Relaxed structures: Pmmn Cu3Sn(001) on Fm-3m ZrN(100)

4 cells of Cu3Sn(001) on 9 of ZrN(100), with [110] along [01-3]; the film is strained by +4.9% and −3.8% in the plane and −0.4% along its normal. The learned potential PET-MAD placed the film on the substrate, for up to three pairs of terminations. DFT then relaxed up to 6 Å on each side of the interface, with the rest of the substrate held and the rest of the film rigid, and the same atoms of each slab alone.

The interface (72 Cu, 54 N, 24 Sn and 54 Zr atoms), relaxed in r2SCAN+rVV10:
204
Lattice="3.2387 6.4773 0 -12.9546 3.2387 0 0 0 40.32" pbc="T T F"
N -12.95 3.24 6.811
N -9.712 3.24 6.811
N -6.473 3.24 6.811
N -3.234 3.24 6.811
N 0.004 3.24 6.811
N -9.712 6.478 6.811
N -6.473 6.478 6.811
N -3.234 6.478 6.811
N 0.004 6.478 6.811
Zr -4.856 1.62 7.014
Zr -1.618 1.62 7.014
Zr -11.334 4.858 7.014
Zr -8.095 4.858 7.014
Zr -4.856 4.858 7.014
Zr -1.618 4.858 7.014
Zr 1.621 4.858 7.014
Zr -8.095 8.097 7.014
Zr -4.856 8.097 7.014
N -4.856 1.619 9.166
N -1.617 1.619 9.166
Zr -9.716 3.237 9.199
Zr -6.478 3.237 9.199
Zr -3.239 3.238 9.199
Zr 0 3.238 9.199
N -11.333 4.857 9.166
N -8.095 4.857 9.166
N -4.856 4.857 9.166
N -1.617 4.857 9.166
N 1.621 4.857 9.166
Zr -9.716 6.476 9.199
Zr -6.478 6.476 9.199
Zr -3.239 6.476 9.199
Zr -0.001 6.476 9.199
Zr 3.238 6.476 9.199
N -8.095 8.096 9.166
N -4.856 8.096 9.166
N 0 0 11.476
Zr -4.858 1.619 11.476
Zr -1.619 1.619 11.476
N -9.716 3.239 11.476
N -6.477 3.239 11.476
N -3.239 3.239 11.476
N 0 3.239 11.476
Zr -11.335 4.858 11.476
Zr -8.097 4.858 11.476
Zr -4.858 4.858 11.476
Zr -1.619 4.858 11.476
Zr 1.619 4.858 11.476
N -9.716 6.477 11.476
N -6.477 6.477 11.476
N -3.239 6.477 11.476
N 0 6.477 11.476
Zr -8.097 8.097 11.476
Zr -4.858 8.097 11.476
Zr 0 0 13.766
N -4.858 1.619 13.766
N -1.619 1.619 13.766
Zr -9.716 3.239 13.766
Zr -6.477 3.239 13.766
Zr -3.239 3.239 13.766
Zr 0 3.239 13.766
N -11.335 4.858 13.766
N -8.097 4.858 13.766
N -4.858 4.858 13.766
N -1.619 4.858 13.766
N 1.619 4.858 13.766
Zr -9.716 6.477 13.766
Zr -6.477 6.477 13.766
Zr -3.239 6.477 13.766
Zr 0 6.477 13.766
N -8.097 8.097 13.766
N -4.858 8.097 13.766
Zr -4.874 1.618 16.055
Zr -1.603 1.621 16.056
N -6.467 3.25 16.139
N -3.242 3.238 16.103
Zr -11.345 4.849 16.073
Zr -8.095 4.849 16.055
Zr 1.607 4.839 16.064
Zr -4.848 4.877 16.065
Zr -1.621 4.857 16.063
N -9.712 6.472 16.115
N -6.483 6.482 16.116
N 0.002 6.477 16.1
N 3.226 6.465 16.139
Zr -8.101 8.104 16.055
Zr -4.85 8.105 16.072
N -9.717 3.238 16.163
N -0.008 3.233 16.152
N -3.233 6.482 16.151
N -4.861 1.603 18.245
N -1.617 1.634 18.246
N -11.396 4.804 18.228
N 1.626 4.801 18.243
N -4.868 4.918 18.242
N -4.799 8.146 18.229
Zr -3.199 3.231 18.347
N -8.086 4.841 18.257
Zr -0.043 6.483 18.34
N -8.112 8.111 18.258
N -1.622 4.858 18.354
Zr -9.702 6.493 18.379
Zr -6.497 6.461 18.381
Zr -9.716 3.236 18.497
Zr -6.456 3.266 18.457
Zr 3.217 6.448 18.457
Zr 0.014 3.188 18.577
Zr -3.258 6.53 18.568
Cu -1.647 4.857 20.527
Sn -4.217 3.613 21.029
Sn -10.583 5.336 20.959
Sn 0.911 6.108 21.039
Sn -5.682 7.643 20.969
Cu -8.132 6.48 21.115
Cu 0.004 0.874 21.193
Cu -6.554 2.383 21.201
Cu -1.342 7.348 21.432
Cu -1.976 2.376 21.469
Cu 0.241 3.474 21.54
Cu -3.554 6.248 21.534
Cu -8.55 3.792 21.635
Cu -6.294 4.998 21.628
Cu -9.95 7.985 21.625
Cu -7.713 9.197 21.64
Cu -0.528 5.427 23.118
Cu -2.865 4.321 23.162
Cu -5.328 3.028 23.32
Cu -11.727 4.725 23.291
Cu -9.361 5.933 23.265
Cu 1.99 6.777 23.313
Cu -6.949 7.101 23.257
Cu -4.569 8.312 23.3
Cu -3.302 1.641 23.527
Cu 1.554 4.117 23.692
Cu -4.905 5.695 23.713
Cu -9.769 3.279 23.931
Sn -0.871 2.88 24.034
Sn -2.477 6.906 24.027
Sn -7.349 4.48 24.059
Sn -8.954 8.557 24.064
Sn -4.09 3.681 25.582
Sn -10.587 5.322 25.621
Sn 0.731 6.108 25.568
Sn -5.724 7.707 25.623
Cu -1.678 4.894 25.737
Cu -8.155 6.514 25.737
Cu -0.071 0.859 25.758
Cu -6.527 2.452 25.755
Cu -2.07 2.249 26.47
Cu 0.332 3.49 26.47
Cu -8.547 3.869 26.47
Cu -6.145 5.11 26.47
Cu -3.689 6.298 26.47
Cu -1.287 7.539 26.47
Cu -10.167 7.917 26.47
Cu -7.764 9.158 26.47
Cu -5.308 3.058 27.925
Cu -2.905 4.3 27.925
Cu -11.785 4.677 27.925
Cu -0.45 5.487 27.925
Cu -9.382 5.919 27.925
Cu 1.953 6.729 27.925
Cu -6.927 7.106 27.925
Cu -4.524 8.348 27.925
Cu -3.298 1.653 28.652
Cu -9.775 3.273 28.652
Cu 1.56 4.083 28.652
Cu -4.917 5.702 28.652
Sn -0.869 2.87 28.824
Sn -7.346 4.489 28.824
Sn -2.488 6.918 28.824
Sn -8.965 8.537 28.824
Sn -4.105 3.677 30.302
Sn -10.583 5.296 30.302
Sn 0.753 6.106 30.302
Sn -5.725 7.725 30.302
Cu -0.058 0.845 30.508
Cu -6.535 2.464 30.508
Cu -1.677 4.893 30.508
Cu -8.155 6.512 30.508
Cu -2.033 2.253 31.171
Cu 0.298 3.48 31.172
Cu -8.51 3.873 31.171
Cu -6.179 5.1 31.172
Cu -3.652 6.302 31.171
Cu -1.321 7.529 31.172
Cu -10.129 7.921 31.171
Cu -7.798 9.148 31.172
Cu -5.309 3.076 32.661
Cu -2.899 4.272 32.657
Cu -11.786 4.695 32.661
Cu -0.451 5.505 32.661
Cu -9.377 5.891 32.657
Cu 1.958 6.701 32.657
Cu -6.928 7.124 32.661
Cu -4.519 8.32 32.657
Cu -3.292 1.649 33.214
Cu -9.769 3.268 33.214
Cu 1.566 4.078 33.214
Cu -4.911 5.697 33.214
Sn -0.867 2.868 33.615
Sn -7.344 4.487 33.615
Sn -2.486 6.916 33.615
Sn -8.963 8.535 33.615

The strained slab of Pmmn Cu3Sn(001) alone (72 Cu and 24 Sn atoms), relaxed in r2SCAN+rVV10:
96
Lattice="3.2387 6.4773 0 -12.9546 3.2387 0 0 0 25.92" pbc="T T F"
Sn -4.13 3.679 6.464
Sn -10.607 5.299 6.464
Sn 0.728 6.109 6.464
Sn -5.749 7.728 6.464
Cu -0.081 0.846 6.913
Cu -6.559 2.465 6.913
Cu -1.701 4.894 6.913
Cu -8.178 6.514 6.913
Cu -2.123 2.249 7.485
Cu 0.341 3.491 7.485
Cu -8.601 3.868 7.485
Cu -6.136 5.11 7.485
Cu -3.743 6.297 7.485
Cu -1.278 7.539 7.485
Cu -10.22 7.916 7.485
Cu -7.756 9.159 7.485
Cu -5.286 3.084 8.932
Cu -2.973 4.275 8.932
Cu -11.764 4.703 8.932
Cu -0.428 5.513 8.932
Cu -9.45 5.894 8.932
Cu 1.885 6.704 8.932
Cu -6.906 7.132 8.932
Cu -4.592 8.323 8.932
Cu -3.32 1.655 9.668
Cu -9.797 3.274 9.668
Cu 1.538 4.084 9.668
Cu -4.939 5.703 9.668
Sn -0.891 2.87 9.802
Sn -7.369 4.489 9.802
Sn -2.51 6.918 9.802
Sn -8.988 8.537 9.802
Sn -4.13 3.68 11.351
Sn -10.608 5.299 11.351
Sn 0.728 6.109 11.351
Sn -5.75 7.728 11.351
Cu -0.082 0.846 11.479
Cu -6.559 2.465 11.479
Cu -1.701 4.894 11.479
Cu -8.179 6.513 11.479
Cu -2.093 2.249 12.217
Cu 0.309 3.491 12.217
Cu -8.57 3.869 12.217
Cu -6.168 5.11 12.217
Cu -3.712 6.298 12.217
Cu -1.31 7.539 12.217
Cu -10.19 7.917 12.217
Cu -7.787 9.158 12.217
Cu -5.331 3.058 13.672
Cu -2.928 4.3 13.672
Cu -11.808 4.677 13.672
Cu -0.473 5.487 13.672
Cu -9.405 5.919 13.672
Cu 1.93 6.729 13.672
Cu -6.95 7.106 13.672
Cu -4.547 8.348 13.672
Cu -3.321 1.654 14.399
Cu -9.798 3.273 14.399
Cu 1.537 4.083 14.399
Cu -4.94 5.702 14.399
Sn -0.892 2.87 14.571
Sn -7.369 4.489 14.571
Sn -2.511 6.918 14.571
Sn -8.988 8.537 14.571
Sn -4.128 3.677 16.049
Sn -10.606 5.296 16.049
Sn 0.73 6.106 16.049
Sn -5.748 7.725 16.049
Cu -0.081 0.845 16.255
Cu -6.558 2.464 16.255
Cu -1.7 4.893 16.255
Cu -8.178 6.513 16.255
Cu -2.056 2.253 16.918
Cu 0.275 3.481 16.919
Cu -8.533 3.873 16.918
Cu -6.202 5.1 16.919
Cu -3.675 6.302 16.918
Cu -1.344 7.529 16.919
Cu -10.152 7.921 16.918
Cu -7.821 9.148 16.919
Cu -5.332 3.076 18.409
Cu -2.922 4.272 18.404
Cu -11.809 4.695 18.409
Cu -0.474 5.505 18.409
Cu -9.4 5.891 18.404
Cu 1.935 6.701 18.404
Cu -6.951 7.125 18.409
Cu -4.542 8.32 18.404
Cu -3.315 1.649 18.961
Cu -9.792 3.268 18.961
Cu 1.543 4.078 18.961
Cu -4.934 5.697 18.961
Sn -0.89 2.868 19.362
Sn -7.367 4.487 19.362
Sn -2.509 6.916 19.362
Sn -8.986 8.535 19.362
